Relaxed surfaces of Nb4N3 (I4/mmm)

Miller indices refer to the conventional cell with roughly a = 4.4 Å, c = 8.7 Å. A slab's termination, or an adsorbate's site, needn't be the most stable one. Unless it was free, the lattice is the bulk crystal's, which may come from another functional.

A (100) slab with CO added as an adsorbate (CN24Nb32O), relaxed in RPBE with the first 28 atoms held:
58
Lattice="-8.8451 0 0 -4.4225 -8.6955 0 0 0 21.4138" pbc="T T F"
N -4.423 0 5.902
N 0 0 5.902
N -11.056 -6.469 5.958
N -6.634 -6.469 5.958
N -6.634 -2.227 5.958
N -2.211 -2.227 5.958
Nb -6.634 0 6.155
Nb -2.211 0 6.155
Nb -8.845 -6.605 6.3
Nb -4.423 -6.605 6.3
Nb -6.634 -4.348 6.317
Nb -2.211 -4.348 6.317
Nb -8.845 -2.091 6.3
Nb -4.423 -2.091 6.3
Nb -11.056 -6.577 8.26
Nb -6.634 -6.577 8.26
Nb -6.634 -2.118 8.26
Nb -2.211 -2.118 8.26
Nb -4.423 0 8.286
Nb 0 0 8.286
N -8.845 -6.524 8.412
N -4.423 -6.524 8.412
Nb -8.845 -4.348 8.379
N -6.634 -4.348 8.397
Nb -4.423 -4.348 8.379
N -2.211 -4.348 8.397
N -8.845 -2.172 8.412
N -4.423 -2.172 8.412
N -8.841 -8.67 10.546
N -11.066 -6.534 10.49
N -6.65 -6.522 10.548
N -6.631 -2.167 10.494
N -2.211 -2.182 10.512
N -8.842 -0.001 10.529
Nb -6.619 -0.001 10.492
Nb -8.85 -6.417 10.613
Nb -11.043 -4.365 10.618
Nb -6.648 -4.341 10.633
Nb -8.844 -2.243 10.626
Nb -2.204 -0.01 10.602
Nb -4.445 -6.449 10.676
Nb -4.419 -2.212 10.672
Nb -11.14 -6.439 12.595
Nb -6.586 -2.313 12.603
Nb -2.214 -2.201 12.637
Nb -0.066 -0.064 12.631
Nb -6.6 -6.504 12.689
Nb -8.857 -4.366 12.723
Nb -4.38 -0.017 12.666
N -8.954 -6.53 12.809
Nb -4.427 -4.357 12.753
N -8.775 -2.173 12.905
N -4.415 -6.56 12.995
N -6.659 -4.397 13.018
N -2.212 -4.335 12.989
N -4.441 -2.18 12.988
C -2.159 -0.086 13.239
O -7.25 -8.063 14.196
